Computed properties of Mg2TaN3 (C2/c)

The starting structure is a guess, made by putting other elements into another crystal's structure, and relaxing or resizing it with learned potentials.

Our DFT code relaxed the cell in HSE06, with our DFT code's soft PAW datasets, plane waves to 420 eV, Gaussian smearing of 0.02 eV. That geometry also served for r2SCAN+SOC (our DFT code). A copy was also relaxed with r2SCAN (our DFT code).

Computing times, on virtual CPUs of a shared AMD EPYC server
Method | k-points | One run
HSE06 (our DFT code) | 5×5×5 | 89 s on 2 CPUs
HSE06 (VASP) | 3×3×3 | not given
r2SCAN (our DFT code) | 5×5×5 | 50 s on 1 CPU
r2SCAN+SOC (our DFT code) | 5×5×5 | 76 s on 1 CPU
HLE17 (VASP) | 5×5×5 | not given
HSEsol (our DFT code) | 3×3×3 | 44 s on 1 CPU
One run is the wall time to compute the 12-atom cell from scratch, at fixed geometry with those k-points, plus any analysis of its bands, orbitals and charges, which differs between methods. Semilocal runs correct the energies, forces and stresses of HSE06 (VASP) and HSEsol (our DFT code) for a coarse k-mesh, and a single run's time leaves them out.

The crystal is monoclinic (C2/c). Its primitive cell in extended XYZ format, in Å:
12
Lattice="4.7278 -3.0782 0.0117 4.7278 3.0782 0.0117 -2.6236 0 5.0308" pbc="T T T"
N 4.072 -2.463 1.269
N 2.76 2.463 3.785
N 6.001 -0.422 0.391
N 0.831 0.422 4.663
N 2.143 -0.422 2.148
N 4.689 0.422 2.907
Mg 1.354 0.492 0.384
Mg 5.478 -0.492 4.67
Mg 6.79 0.492 2.155
Mg 0.042 -0.492 2.9
Ta 4.072 -0.55 1.269
Ta 2.76 0.55 3.785

Mg has 5 N at 2.10 to 2.23 Å; Ta has 5 N at 1.91 to 2.12 Å.

Band gap (eV): HSE06 gives 2.69, r2SCAN gives 2.00, r2SCAN+SOC gives 2.03
Formation energy (eV/atom): HSE06 gives −1.178, r2SCAN gives −1.320
Volume per atom (Å³): HSE06 gives 12.22, r2SCAN gives 12.25
Harmonic-mean electron mass (m_e): r2SCAN gives 0.610, r2SCAN+SOC gives 0.612
Harmonic-mean hole mass (m_e): r2SCAN gives 0.61, r2SCAN+SOC gives 0.62

In HSE06 the gap is indirect; the valence edge is mainly N p.

At 0 K, PBEsol in our DFT code finds no imaginary vibration at the zone centre.